Relaxed point defects in NaLiIn2Te4 (R-3m)

Each is one defect in a periodic cell, named by the atoms that it adds and removes. Nearby atoms may have rearranged, and its site needn't be the most stable one. Unless it was free, the lattice is the bulk crystal's, which may come from another functional.

One Te vacancy (In14Li7Na7Te27, charge +2), relaxed in r2SCAN+rVV10:
55
Lattice="-10.6104 3.6755 0 -2.1221 11.0266 0 -2.1221 -1.2252 -14.5118" pbc="T T T"
Te -6.469 1.302 -12.515
Te -4.195 4.757 -12.528
Te -8.362 5.006 -12.515
Te -10.571 8.594 -12.393
Te -12.752 12.276 -12.377
Te -12.682 4.821 -12.326
Te -6.275 8.622 -12.322
In -4.458 0.129 -10.916
In -10.375 3.808 -10.93
In -4.225 7.084 -10.943
In -6.372 3.666 -10.713
In -12.705 7.343 -10.721
In -8.489 7.38 -10.694
In -10.653 11.008 -10.712
Te -4.247 2.354 -9.052
Te -8.629 2.445 -9.035
Te -10.666 6.096 -9.009
Te -6.337 6.114 -9.05
Te -8.397 9.824 -9
Te -12.83 9.857 -9.017
Li -6.352 1.245 -7.179
Li -8.469 4.897 -7.169
Li -4.235 4.903 -7.171
Li -10.571 8.568 -7.187
Li -2.118 1.408 -7.078
Li -6.501 8.521 -7.078
Li -12.585 12.152 -7.074
Te -4.249 7.416 -5.557
Te -10.63 3.683 -5.542
Te -6.339 3.681 -5.523
Te -2.106 3.74 -5.491
Te -8.492 7.342 -5.467
Te -10.557 11.001 -5.49
Te -6.313 11.033 -5.509
In -4.243 2.449 -3.779
In -8.479 2.463 -3.811
In -10.651 6.113 -3.753
In -6.367 6.128 -3.782
In -2.12 6.151 -3.757
In -4.251 9.782 -3.78
In -8.465 9.782 -3.726
Te -2.16 1.188 -2.082
Te -8.523 4.886 -2.109
Te -4.272 4.91 -2.113
Te -10.633 8.556 -2.06
Te -6.376 8.556 -2.059
Te -2.121 8.577 -2.107
Te -8.511 12.247 -2.103
Na -2.135 3.583 -0.096
Na -6.447 3.72 -0.092
Na -4.154 7.381 -0.092
Na -10.61 3.678 -0.047
Na -8.517 7.354 -0.026
Na -10.591 11.033 -0.034
Na -6.399 11.008 -0.037

One Te vacancy (In14Li7Na7Te27, charge +1, atomic moments summing to 0.5 μB), relaxed in r2SCAN+rVV10:
55
Lattice="-10.6104 3.6755 0 -2.1221 11.0266 0 -2.1221 -1.2252 -14.5118" pbc="T T T"
Na -10.644 6.134 -14.508
Te -6.476 1.309 -12.522
Te -4.214 4.777 -12.516
Te -8.382 4.989 -12.52
Te -12.7 4.803 -12.35
Te -10.582 8.609 -12.407
Te -6.297 8.64 -12.352
Te -12.762 12.293 -12.392
In -4.474 0.126 -10.927
In -10.379 3.803 -10.927
In -4.234 7.114 -10.912
In -6.358 3.677 -10.704
In -12.688 7.329 -10.718
In -8.48 7.387 -10.683
In -10.676 11.014 -10.716
Te -4.23 2.319 -9.033
Te -8.609 2.447 -9.032
Te -10.647 6.039 -8.988
Te -6.293 6.108 -9.001
Te -12.791 9.852 -8.994
Te -8.387 9.862 -8.986
Li -6.35 1.25 -7.199
Li -8.468 4.902 -7.197
Li -4.227 4.899 -7.198
Li -10.567 8.553 -7.229
Li -2.127 1.397 -7.107
Li -6.509 8.516 -7.113
Li -12.588 12.154 -7.099
Te -4.256 7.409 -5.561
Te -10.644 3.681 -5.542
Te -6.356 3.688 -5.532
Te -2.115 3.738 -5.5
Te -8.501 7.351 -5.475
Te -10.568 10.998 -5.497
Te -6.33 11.027 -5.507
In -8.478 2.458 -3.813
In -4.248 2.451 -3.785
In -10.654 6.117 -3.759
In -6.364 6.13 -3.792
In -2.114 6.151 -3.767
In -4.248 9.78 -3.776
In -8.463 9.782 -3.73
Te -2.151 1.199 -2.078
Te -8.517 4.896 -2.116
Te -4.263 4.914 -2.117
Te -6.378 8.544 -2.055
Te -10.632 8.555 -2.059
Te -2.114 8.567 -2.097
Te -8.502 12.243 -2.1
Na -2.133 3.599 -0.061
Na -6.444 3.725 -0.082
Na -4.163 7.387 -0.054
Na -10.608 3.675 -0.04
Na -10.584 11.029 -0.004
Na -6.386 11.002 -0.011

One In vacancy (In13Li7Na7Te28, charge -3), relaxed in r2SCAN+rVV10:
55
Lattice="-10.6104 3.6755 0 -2.1221 11.0266 0 -2.1221 -1.2252 -14.5118" pbc="T T T"
Te -6.336 1.224 -12.462
Te -12.712 4.913 -12.49
Te -8.464 4.906 -12.475
Te -4.213 4.913 -12.474
Te -10.579 8.598 -12.486
Te -6.336 8.573 -12.463
Te -12.71 12.279 -12.463
In -10.624 3.679 -10.767
In -6.368 3.668 -10.752
In -12.736 7.348 -10.759
In -8.5 7.338 -10.751
In -6.37 11.02 -10.756
In -4.234 7.341 -10.744
In -10.605 11.013 -10.735
Te -4.268 2.443 -9.052
Te -10.662 6.095 -9.061
Te -6.419 6.081 -9.051
Te -8.507 2.415 -9.035
Te -8.503 9.746 -9.047
Te -12.738 9.787 -9.043
Te -4.284 9.786 -9.05
Li -6.458 1.335 -7.146
Li -4.246 4.824 -7.087
Li -8.388 4.949 -7.088
Li -10.584 8.603 -7.124
Li -2.068 1.128 -7.007
Li -6.241 8.688 -6.98
Li -12.789 12.32 -6.988
Te -10.444 3.767 -5.572
Te -4.258 7.175 -5.614
Te -6.552 11.185 -5.632
Te -2.093 3.667 -5.521
Te -8.495 7.411 -5.539
Te -10.649 11.036 -5.506
Te -6.363 3.682 -5.346
In -10.641 6.045 -3.76
In -6.335 6.201 -3.758
In -2.187 6.191 -3.785
In -8.379 9.814 -3.791
In -4.164 2.386 -3.724
In -10.71 13.445 -3.705
Te -10.615 8.563 -2.184
Te -2.113 1.237 -2.061
Te -6.401 8.546 -2.092
Te -8.487 4.871 -2.041
Te -4.266 4.889 -2.046
Te -2.087 8.505 -2.029
Te -8.475 12.236 -2.047
Na -2.111 3.648 -0.124
Na -6.358 3.662 -0.053
Na -8.485 7.369 -0.11
Na -4.258 7.387 -0.105
Na -10.6 10.993 -0.097
Na -6.317 10.977 -0.109
Na -2.16 10.976 -0.11

One In vacancy (In13Li7Na7Te28, charge -2, atomic moments summing to 0.6 μB), relaxed in r2SCAN+rVV10:
55
Lattice="-10.6104 3.6755 0 -2.1221 11.0266 0 -2.1221 -1.2252 -14.5118" pbc="T T T"
Te -6.341 1.224 -12.457
Te -12.712 4.91 -12.468
Te -8.472 4.902 -12.461
Te -4.221 4.91 -12.468
Te -10.584 8.595 -12.476
Te -6.335 8.576 -12.449
Te -12.713 12.276 -12.45
In -12.737 7.349 -10.756
In -10.623 3.681 -10.749
In -6.383 3.666 -10.748
In -8.509 7.339 -10.747
In -4.241 7.335 -10.74
In -10.61 11.009 -10.734
In -6.377 11.018 -10.749
Te -8.522 2.409 -9.03
Te -4.28 2.442 -9.047
Te -10.674 6.102 -9.048
Te -6.431 6.087 -9.047
Te -12.752 9.781 -9.037
Te -8.513 9.752 -9.036
Te -4.288 9.777 -9.034
Li -6.439 1.29 -7.196
Li -4.249 4.817 -7.158
Li -10.598 8.591 -7.18
Li -2.081 1.118 -7.074
Li -8.395 4.942 -7.146
Li -6.25 8.678 -7.031
Li -12.816 12.324 -7.047
Te -10.438 3.79 -5.597
Te -4.269 7.157 -5.617
Te -6.528 11.17 -5.601
Te -2.082 3.665 -5.501
Te -8.491 7.423 -5.51
Te -10.646 11.037 -5.505
Te -6.351 3.653 -5.375
In -10.633 6.067 -3.766
In -6.333 6.187 -3.762
In -2.192 6.184 -3.819
In -8.369 9.813 -3.767
In -10.697 13.463 -3.76
In -4.161 2.38 -3.727
Te -2.082 1.21 -2.062
Te -8.481 4.883 -2.062
Te -6.372 8.533 -2.066
Te -2.121 8.544 -2.084
Te -10.615 8.62 -2.142
Te -4.238 4.87 -2.048
Te -8.483 12.237 -2.037
Na -2.095 3.641 -0.085
Na -8.467 7.374 -0.08
Na -4.245 7.37 -0.06
Na -10.618 11.04 -0.051
Na -6.315 10.988 -0.07
Na -2.125 10.993 -0.058
Na -6.354 3.685 -0.023

One interstitial Na atom (In14Li7Na8Te28, charge +1), relaxed in r2SCAN+rVV10:
57
Lattice="-10.6104 3.6755 0 -2.1221 11.0266 0 -2.1221 -1.2252 -14.5118" pbc="T T T"
Te -6.344 1.214 -12.568
Te -8.467 4.924 -12.572
Te -4.208 4.921 -12.555
Te -10.596 8.568 -12.56
Te -12.719 12.277 -12.576
Te -12.722 4.926 -12.538
Te -6.357 8.586 -12.48
In -6.361 3.638 -10.917
In -10.582 3.705 -10.886
In -10.661 11.027 -10.906
In -4.233 0.018 -10.826
In -12.736 7.348 -10.837
In -8.514 7.345 -10.836
In -4.223 7.35 -10.846
Te -8.507 2.426 -9.159
Te -6.385 6.013 -9.183
Te -8.594 9.836 -9.177
Te -4.173 9.827 -9.161
Te -4.286 2.434 -9.132
Te -10.627 6.121 -9.117
Te -12.77 9.773 -9.136
Na -6.396 8.557 -7.6
Li -2.148 1.225 -7.413
Li -8.428 4.896 -7.435
Li -4.264 4.923 -7.38
Li -10.603 8.566 -7.376
Li -8.517 12.238 -7.395
Li -12.745 12.281 -7.398
Te -6.307 3.733 -5.556
Te -10.486 3.772 -5.585
Te -4.119 7.417 -5.611
Te -10.553 11.038 -5.559
Te -6.262 11.126 -5.592
Te -2.076 3.723 -5.549
Te -8.491 7.347 -5.51
Li -6.301 8.62 -4.766
In -8.467 2.436 -3.874
In -4.005 9.927 -3.864
In -4.233 2.457 -3.846
In -10.651 6.14 -3.785
In -2.166 6.125 -3.846
In -6.473 5.935 -3.66
In -8.679 9.832 -3.694
Te -2.167 1.199 -2.115
Te -8.599 4.824 -2.071
Te -4.275 4.867 -2.122
Te -6.41 8.541 -2.149
Te -2.131 8.536 -2.146
Te -10.711 8.556 -2.079
Te -8.512 12.264 -2.147
Na -8.509 7.342 -0.076
Na -4.218 7.369 -0.064
Na -10.578 11.046 -0.054
Na -6.38 10.989 -0.059
Na -6.36 3.686 -0.047
Na -2.146 3.667 -0.016
Na -2.203 11.003 -0.018

One interstitial Li atom (In14Li8Na7Te28, charge +1), relaxed in r2SCAN+rVV10:
57
Lattice="-10.6104 3.6755 0 -2.1221 11.0266 0 -2.1221 -1.2252 -14.5118" pbc="T T T"
Na -4.234 2.444 -14.506
Te -8.452 4.896 -12.457
Te -10.619 8.588 -12.48
Te -6.298 8.639 -12.519
Te -12.696 12.293 -12.474
Te -6.341 1.216 -12.434
Te -12.695 4.935 -12.427
Te -4.229 4.924 -12.429
In -8.428 7.402 -11.019
In -4.213 0.031 -10.752
In -4.235 7.38 -10.794
In -10.644 11.008 -10.786
In -6.369 3.641 -10.749
In -10.594 3.677 -10.745
In -12.749 7.353 -10.732
Te -8.521 2.392 -9.052
Te -6.383 6.094 -9.053
Te -12.775 9.792 -9.062
Te -8.523 9.774 -9.062
Te -4.274 9.767 -9.061
Te -4.291 2.439 -9.024
Te -10.703 6.064 -9.007
Li -8.551 7.291 -8.082
Li -2.114 1.241 -7.23
Li -8.441 4.549 -7.181
Li -4.267 4.902 -7.245
Li -10.869 8.786 -7.165
Li -8.468 12.236 -7.238
Li -12.729 12.266 -7.236
Li -6.14 8.699 -7.14
Te -10.607 3.683 -5.476
Te -6.327 3.685 -5.461
Te -2.114 3.706 -5.467
Te -4.201 7.357 -5.477
Te -10.574 11.069 -5.471
Te -6.339 11.061 -5.473
Te -8.461 7.365 -5.44
In -10.639 6.118 -3.761
In -6.325 6.116 -3.754
In -8.487 9.821 -3.753
In -8.503 2.472 -3.741
In -4.235 2.455 -3.719
In -2.101 6.126 -3.737
In -4.253 9.787 -3.745
Te -2.141 1.203 -2.057
Te -8.503 4.907 -2.086
Te -10.624 8.561 -2.067
Te -6.393 8.559 -2.074
Te -2.146 8.562 -2.06
Te -8.518 12.243 -2.063
Te -4.251 4.893 -2.042
Na -10.557 3.712 -0.045
Na -6.353 3.674 -0.04
Na -8.492 7.34 -0.006
Na -4.238 7.359 -0.005
Na -10.643 11.037 -0.022
Na -6.387 11.02 -0.023

One interstitial In atom (In15Li7Na7Te28, charge +3), relaxed in r2SCAN+rVV10:
57
Lattice="-10.6104 3.6755 0 -2.1221 11.0266 0 -2.1221 -1.2252 -14.5118" pbc="T T T"
Te -10.799 8.683 -12.662
Te -6.194 8.711 -12.683
Te -12.626 5.01 -12.496
Te -12.739 12.4 -12.531
Te -6.373 1.185 -12.399
Te -4.299 4.954 -12.43
Te -8.46 5.026 -12.255
In -8.487 7.739 -11.464
In -4.08 0.111 -10.904
In -10.775 11.038 -10.898
In -12.826 7.395 -10.814
In -4.26 7.394 -10.834
In -10.623 3.639 -10.697
In -6.376 3.603 -10.69
Te -8.555 9.558 -9.196
Te -4.364 9.716 -9.121
Te -12.789 9.788 -9.127
Te -8.525 2.279 -9.046
Te -4.307 2.343 -9.046
Te -11.007 5.923 -8.913
Te -6.128 5.896 -8.845
In -8.566 6.97 -8.111
Li -6.302 1.272 -7.166
Li -12.736 12.277 -7.213
Li -4.156 4.805 -7.1
Li -11.008 8.909 -7.117
Li -2.24 1.26 -7.014
Li -8.34 4.099 -7.01
Li -6.057 8.739 -7.034
Te -10.6 3.696 -5.49
Te -4.142 7.353 -5.477
Te -6.237 3.647 -5.385
Te -2.086 3.735 -5.418
Te -8.434 7.398 -5.369
Te -10.51 11.089 -5.441
Te -6.362 11.063 -5.425
In -6.227 6.093 -3.76
In -4.248 9.776 -3.774
In -8.502 2.485 -3.715
In -10.652 6.099 -3.746
In -2.064 6.142 -3.695
In -4.219 2.444 -3.624
In -8.501 9.957 -3.622
Te -2.12 1.188 -2.062
Te -8.458 4.953 -2.147
Te -10.589 8.549 -2.072
Te -6.397 8.553 -2.128
Te -2.158 8.595 -2.078
Te -4.21 4.902 -2.005
Te -8.531 12.317 -1.971
Na -10.476 3.8 -0.156
Na -8.417 7.331 -0.065
Na -10.766 11.079 -0.102
Na -6.394 11.061 -0.102
Na -2.099 3.651 -0.002
Na -6.339 3.785 -0.001
Na -4.278 7.349 -0.049

One interstitial In atom (In15Li7Na7Te28, charge +1), loosely relaxed in r2SCAN+rVV10:
57
Lattice="-10.6104 3.6755 0 -2.1221 11.0266 0 -2.1221 -1.2252 -14.5118" pbc="T T T"
Na -4.25 2.452 -14.497
Na -10.637 6.105 -14.501
Te -8.468 4.731 -12.561
Te -10.754 8.653 -12.557
Te -6.203 8.682 -12.585
Te -12.706 12.27 -12.454
Te -6.333 1.203 -12.425
Te -12.72 4.925 -12.427
Te -4.26 4.904 -12.413
In -8.476 7.358 -11.56
In -10.602 3.671 -10.778
In -4.211 7.355 -10.758
In -6.335 11.028 -10.753
In -6.354 3.628 -10.729
In -12.757 7.361 -10.726
In -10.602 11.04 -10.747
Te -4.228 2.414 -9.02
Te -8.528 2.484 -9.049
Te -12.662 9.792 -9.028
Te -4.23 9.755 -9.048
Te -10.901 5.906 -8.825
Te -6.054 5.951 -8.834
In -8.473 7.361 -8.825
Te -8.45 10.175 -8.833
Li -12.752 12.252 -7.302
Li -2.273 1.163 -7.127
Li -6.4 1.405 -7.132
Li -8.482 4.571 -7.087
Li -4.111 4.806 -7.13
Li -6.074 8.754 -7.067
Li -10.877 8.764 -7.049
Te -8.503 7.39 -5.649
Te -10.628 3.645 -5.442
Te -6.341 3.684 -5.411
Te -2.142 3.692 -5.424
Te -4.196 7.356 -5.443
Te -10.628 11.094 -5.445
Te -6.354 11.075 -5.416
In -10.655 6.083 -3.793
In -6.305 6.137 -3.776
In -8.523 9.811 -3.811
In -8.519 2.472 -3.688
In -2.101 6.132 -3.69
In -4.275 9.787 -3.698
In -4.246 2.453 -3.634
Te -8.491 4.959 -2.127
Te -10.6 8.526 -2.107
Te -6.445 8.549 -2.099
Te -2.133 1.199 -2.011
Te -4.252 4.901 -2.012
Te -2.166 8.573 -2.009
Te -8.533 12.209 -2.041
Na -6.347 3.583 -0.062
Na -10.491 3.75 -0.048
Na -4.239 7.338 -0.006
Na -10.717 11.025 -0.045
Na -6.387 11.043 -0.004

One interstitial In atom (In15Li7Na7Te28, charge +2, atomic moments summing to 0.6 μB), loosely relaxed in r2SCAN+rVV10:
57
Lattice="-10.6104 3.6755 0 -2.1221 11.0266 0 -2.1221 -1.2252 -14.5118" pbc="T T T"
Na -4.214 2.44 -14.5
Te -6.227 8.659 -12.563
Te -6.344 1.212 -12.453
Te -8.458 4.773 -12.508
Te -10.728 8.641 -12.535
Te -12.704 12.28 -12.471
Te -12.686 4.923 -12.441
Te -4.257 4.925 -12.429
In -8.475 7.375 -11.519
In -4.197 0.022 -10.788
In -10.603 3.647 -10.753
In -12.792 7.37 -10.762
In -4.195 7.375 -10.765
In -10.632 11.051 -10.775
In -6.351 3.609 -10.747
Te -4.247 2.406 -9.037
Te -8.512 2.47 -9.037
Te -12.698 9.783 -9.044
Te -4.249 9.759 -9.046
Te -10.892 5.968 -8.901
Te -6.097 5.969 -8.884
Te -8.485 10.098 -8.922
In -8.476 7.35 -8.559
Li -12.753 12.254 -7.286
Li -2.235 1.19 -7.119
Li -6.381 1.35 -7.134
Li -4.143 4.816 -7.122
Li -8.461 4.528 -7.035
Li -10.914 8.783 -7.02
Li -6.042 8.76 -7.009
Te -8.499 7.384 -5.64
Te -10.644 3.65 -5.451
Te -6.323 3.677 -5.408
Te -2.153 3.684 -5.416
Te -4.183 7.34 -5.439
Te -10.616 11.106 -5.449
Te -6.356 11.091 -5.421
In -10.695 6.066 -3.771
In -6.261 6.106 -3.751
In -8.516 9.853 -3.797
In -8.519 2.476 -3.7
In -2.093 6.135 -3.694
In -4.273 9.777 -3.71
In -4.25 2.45 -3.628
Te -8.492 4.963 -2.154
Te -10.591 8.53 -2.125
Te -6.444 8.545 -2.124
Te -2.144 1.18 -2.009
Te -4.229 4.892 -1.997
Te -2.161 8.576 -2.024
Te -8.542 12.225 -2.032
Na -6.353 3.626 -0.082
Na -10.497 3.753 -0.088
Na -10.708 11.014 -0.06
Na -8.498 7.334 -0.011
Na -4.248 7.341 -0.041
Na -6.404 11.027 -0.027

Te in place of one Na atom (In14Li7Na6Te29, charge +1), loosely relaxed in r2SCAN+rVV10:
56
Lattice="-10.6104 3.6755 0 -2.1221 11.0266 0 -2.1221 -1.2252 -14.5118" pbc="T T T"
Na -10.597 6.175 -14.504
Na -12.699 9.75 -14.506
Te -6.355 8.695 -12.577
Te -12.776 12.346 -12.647
Te -8.477 4.99 -12.459
Te -4.247 4.964 -12.47
Te -6.366 1.276 -12.381
Te -12.728 5.154 -12.406
Te -10.577 8.727 -12.358
In -10.622 3.711 -10.853
In -6.341 3.717 -10.756
In -4.273 7.385 -10.849
In -4.218 0.075 -10.745
In -12.761 7.404 -10.658
In -8.613 7.29 -10.635
In -10.456 10.977 -10.552
Te -8.584 2.425 -9.114
Te -6.367 6.148 -9.09
Te -12.775 9.819 -9.059
Te -4.242 9.791 -9.143
Te -8.387 9.73 -8.963
Te -4.326 2.428 -8.947
Te -10.608 6.02 -8.941
Li -6.369 1.231 -7.259
Li -2.173 1.195 -7.268
Li -8.535 4.942 -7.273
Li -10.618 8.55 -7.282
Li -12.684 12.289 -7.252
Li -4.243 4.93 -7.233
Li -6.323 8.531 -7.241
Te -4.247 7.462 -5.581
Te -10.534 11.054 -5.572
Te -6.468 3.745 -5.542
Te -2.084 3.667 -5.462
Te -10.615 3.69 -5.377
Te -8.493 7.323 -5.425
Te -6.278 11.052 -5.411
In -4.39 2.491 -3.945
In -2.095 6.078 -3.856
In -6.238 6.195 -3.888
In -8.52 9.761 -3.763
In -10.643 13.406 -3.764
In -10.593 6.093 -3.663
In -4.239 9.775 -3.665
Te -4.288 4.76 -2.157
Te -2.139 8.323 -2.107
Te -6.383 8.492 -2.058
Te -8.502 12.198 -2.127
Te -10.615 8.516 -2.045
Te -2.098 1.144 -1.883
Te -8.509 4.784 -1.922
Te -10.608 3.678 -0.005
Na -6.265 3.671 -0.001
Na -2.166 3.729 -0.005
Na -4.266 7.308 -0.008
Na -6.467 11.032 0.001

Te in place of one Na atom (In14Li7Na6Te29, charge +3), relaxed in r2SCAN+rVV10:
56
Lattice="-10.6104 3.6755 0 -2.1221 11.0266 0 -2.1221 -1.2252 -14.5118" pbc="T T T"
Na -10.574 6.249 -14.457
Na -8.604 9.788 -14.502
Te -12.743 4.883 -12.67
Te -12.755 12.251 -12.69
Te -6.365 8.564 -12.628
Te -8.441 4.965 -12.459
Te -6.407 1.222 -12.38
Te -4.18 4.841 -12.388
Te -10.6 8.662 -12.299
In -10.621 3.641 -10.951
In -4.278 7.356 -10.868
In -4.244 0.012 -10.828
In -6.373 3.677 -10.711
In -8.594 7.263 -10.613
In -12.773 7.546 -10.521
In -10.447 10.97 -10.507
Te -4.27 9.801 -9.233
Te -8.607 2.473 -9.105
Te -10.746 6.016 -9.094
Te -6.368 6.149 -9.061
Te -4.27 2.407 -9.02
Te -12.791 9.96 -8.981
Te -8.384 9.727 -8.944
Li -2.161 1.092 -7.284
Li -6.365 1.225 -7.256
Li -8.578 4.938 -7.258
Li -6.279 8.535 -7.253
Li -10.621 8.578 -7.287
Li -4.241 4.903 -7.224
Li -12.692 12.401 -7.227
Te -6.474 3.747 -5.563
Te -2.07 3.54 -5.534
Te -8.494 7.323 -5.453
Te -10.588 11.073 -5.498
Te -4.11 7.468 -5.434
Te -6.247 11.007 -5.409
Te -10.592 3.683 -5.284
In -4.403 2.505 -3.996
In -2.085 5.954 -3.974
In -6.256 6.223 -3.921
In -8.486 9.802 -3.806
In -10.62 13.463 -3.685
In -10.589 6.126 -3.649
In -4.24 9.834 -3.561
Te -4.27 4.825 -2.217
Te -6.424 8.506 -2.059
Te -10.676 8.633 -2.124
Te -8.457 12.253 -2.134
Te -8.509 4.909 -1.872
Te -2.122 8.583 -1.861
Te -2.114 1.231 -1.834
Na -4.284 7.237 -0.054
Te -10.608 3.678 -0.002
Na -6.256 3.683 -0.019
Na -2.219 3.78 -0.011
Na -10.52 10.929 0.001

Te in place of one Na atom (In14Li7Na6Te29, charge -1), relaxed in r2SCAN+rVV10:
56
Lattice="-10.6104 3.6755 0 -2.1221 11.0266 0 -2.1221 -1.2252 -14.5118" pbc="T T T"
Na -4.254 2.468 -14.51
Na -10.583 6.174 -14.501
Na -8.494 9.836 -14.509
Te -6.238 8.632 -12.57
Te -8.426 4.9 -12.453
Te -4.204 4.926 -12.468
Te -10.522 8.604 -12.458
Te -6.29 1.267 -12.432
Te -12.642 4.976 -12.439
Te -12.534 12.147 -12.379
In -4.208 0.025 -10.773
In -10.542 3.635 -10.757
In -4.191 7.335 -10.786
In -6.304 3.676 -10.745
In -12.696 7.343 -10.715
In -8.592 7.271 -10.694
In -10.571 11.019 -10.654
Te -6.359 6.155 -9.079
Te -8.465 9.756 -9.062
Te -4.239 9.766 -9.081
Te -4.289 2.369 -8.967
Te -8.464 2.495 -8.978
Te -12.768 9.708 -8.977
Te -10.581 6.028 -8.934
Li -6.371 1.226 -7.26
Li -8.486 4.885 -7.268
Li -10.607 8.552 -7.279
Li -12.688 12.281 -7.284
Li -2.168 1.202 -7.237
Li -4.254 4.927 -7.236
Li -6.377 8.594 -7.247
Te -4.271 7.456 -5.588
Te -2.091 3.771 -5.536
Te -6.397 10.985 -5.537
Te -10.57 11.11 -5.547
Te -10.621 3.715 -5.429
Te -6.398 3.723 -5.449
Te -8.499 7.321 -5.431
In -4.29 2.46 -3.86
In -2.162 6.136 -3.799
In -6.253 6.217 -3.836
In -8.557 9.803 -3.77
In -4.321 9.847 -3.758
In -10.672 6.146 -3.726
In -10.654 13.451 -3.741
Te -2.329 1.334 -2.134
Te -4.343 4.877 -2.058
Te -2.222 8.507 -2.077
Te -6.435 8.574 -2.064
Te -8.572 12.212 -2.082
Te -10.655 8.554 -2.045
Te -8.63 4.844 -1.934
Na -6.363 3.639 -0.005
Te -10.608 3.68 -0.012
Na -4.274 7.303 -0.01
Na -10.612 11.019 -0.006

Te in place of one Li atom (In14Li6Na7Te29, charge +1), loosely relaxed in r2SCAN+rVV10:
56
Lattice="-10.6104 3.6755 0 -2.1221 11.0266 0 -2.1221 -1.2252 -14.5118" pbc="T T T"
Na -8.468 2.471 -14.505
Na -10.566 6.119 -14.502
Na -8.53 9.75 -14.504
Te -4.168 4.919 -12.524
Te -8.459 4.971 -12.53
Te -12.796 12.311 -12.509
Te -6.333 1.202 -12.418
Te -12.713 4.906 -12.424
Te -10.569 8.59 -12.394
Te -6.352 8.594 -12.358
In -10.475 3.738 -10.865
In -10.756 11.065 -10.902
In -6.33 3.628 -10.829
In -4.243 7.279 -10.77
In -4.2 0.009 -10.703
In -12.764 7.32 -10.735
In -8.484 7.336 -10.703
Te -8.518 2.289 -9.081
Te -6.346 5.905 -9.071
Te -12.726 9.748 -9.072
Te -4.197 2.385 -8.984
Te -10.559 6.039 -9.027
Te -4.21 9.738 -8.961
Te -8.488 9.792 -8.93
Li -6.407 1.297 -7.272
Li -2.083 1.286 -7.266
Li -8.525 4.831 -7.26
Te -6.358 8.574 -7.258
Li -12.677 12.22 -7.277
Li -4.208 4.81 -7.244
Li -10.662 8.591 -7.243
Te -8.511 7.415 -5.562
Te -4.245 7.362 -5.589
Te -6.407 3.741 -5.529
Te -10.658 3.766 -5.493
Te -2.087 3.843 -5.436
Te -10.613 11.084 -5.444
Te -6.376 11.247 -5.446
In -8.453 2.48 -3.78
In -6.404 6.118 -3.805
In -4.243 9.809 -3.814
In -8.476 9.872 -3.754
In -4.274 2.502 -3.689
In -10.743 6.058 -3.654
In -1.968 6.082 -3.605
Te -6.377 8.562 -2.154
Te -8.499 4.893 -2.091
Te -4.269 4.924 -2.091
Te -2.158 8.556 -2.121
Te -2.151 1.147 -1.986
Te -10.538 8.512 -2.012
Te -8.557 12.23 -2.001
Na -2.138 3.653 -0.007
Na -4.205 7.408 -0.008
Na -10.599 11.024 -0.004
Na -2.163 11.037 -0.014

Te in place of one Li atom (In14Li6Na7Te29, charge +3), loosely relaxed in r2SCAN+rVV10:
56
Lattice="-10.6104 3.6755 0 -2.1221 11.0266 0 -2.1221 -1.2252 -14.5118" pbc="T T T"
Na -8.473 2.468 -14.505
Na -10.519 6.086 -14.507
Na -6.312 6.243 -14.503
Te -6.327 1.098 -12.487
Te -4.213 4.917 -12.451
Te -12.8 12.326 -12.511
Te -12.712 4.925 -12.428
Te -8.362 4.959 -12.414
Te -10.563 8.56 -12.392
Te -6.344 8.58 -12.31
In -6.32 3.496 -10.93
In -10.505 3.758 -10.872
In -10.766 11.074 -10.928
In -4.202 0.02 -10.712
In -4.225 7.323 -10.741
In -12.731 7.351 -10.742
In -8.497 7.381 -10.654
Te -8.481 2.366 -9.129
Te -4.294 2.507 -9.059
Te -12.714 9.803 -9.063
Te -10.612 6.058 -9.012
Te -6.367 6.093 -8.935
Te -8.502 9.83 -8.913
Te -4.225 9.824 -8.942
Li -6.419 1.275 -7.269
Li -8.531 4.839 -7.288
Te -6.364 8.579 -7.258
Li -12.649 12.229 -7.276
Li -2.075 1.279 -7.233
Li -4.199 4.841 -7.243
Li -10.684 8.592 -7.236
Te -8.497 7.325 -5.575
Te -4.226 7.321 -5.606
Te -6.355 11.059 -5.578
Te -6.307 3.615 -5.452
Te -10.603 3.738 -5.507
Te -2.121 3.762 -5.397
Te -10.62 11.029 -5.444
In -4.234 9.766 -3.863
In -8.482 2.451 -3.767
In -6.401 6.108 -3.802
In -8.488 9.832 -3.774
In -10.717 6.039 -3.65
In -4.284 2.627 -3.585
In -1.97 6.072 -3.594
Te -6.385 8.569 -2.201
Te -2.247 1.164 -2.102
Te -8.505 4.88 -2.092
Te -2.162 8.585 -2.128
Te -8.514 12.232 -2.062
Te -4.283 5.026 -2.025
Te -10.536 8.501 -2.015
Na -0.088 0.035 -0.02
Na -2.14 3.668 -0.015
Na -6.411 10.904 -0.01
Na -10.599 11.024 -0.004
